Relaxed surfaces of SrTe2Tl2 (P4/nmm)

Miller indices refer to the conventional cell with roughly a = 4.8 Å, c = 15.2 Å. A slab's termination, or an adsorbate's site, needn't be the most stable one. Unless it was free, the lattice is the bulk crystal's, which may come from another functional.

A (001) slab (4 Sr, 8 Te and 8 Tl atoms), relaxed in r2SCAN+rVV10:
20
Lattice="6.8703 0 0 0 6.8703 0 0 0 30.2153" pbc="T T F"
Tl 3.435 1.718 8.193
Tl 3.435 5.153 8.193
Te 1.757 0 10.228
Te 5.114 3.435 10.228
Tl 5.487 0 10.27
Tl 1.383 3.435 10.27
Te 5.205 0 13.416
Te 1.665 3.435 13.416
Sr 1.768 0 13.466
Sr 5.102 3.435 13.466
Sr 5.203 0 16.749
Sr 1.667 3.435 16.749
Te 1.77 0 16.799
Te 5.101 3.435 16.799
Tl 2.052 0 19.946
Tl 4.818 3.435 19.946
Te 5.192 0 19.988
Te 1.679 3.435 19.988
Tl 0 1.718 22.022
Tl 0 5.153 22.022

A (001) slab (2 Sr, 4 Te and 4 Tl atoms), relaxed in r2SCAN+rVV10 with the first 2 atoms held:
10
Lattice="4.858 0 0 0 4.858 0 0 0 27.1667" pbc="T T F"
Te 1.215 1.215 12.807
Tl 3.644 3.644 13.021
Tl 1.215 1.215 7.024
Te 3.644 3.644 7.955
Tl 3.644 1.215 10.384
Tl 1.215 3.644 10.384
Sr 1.215 1.215 16.124
Te 3.644 3.644 16.122
Sr 3.644 3.644 19.362
Te 1.215 1.215 19.48
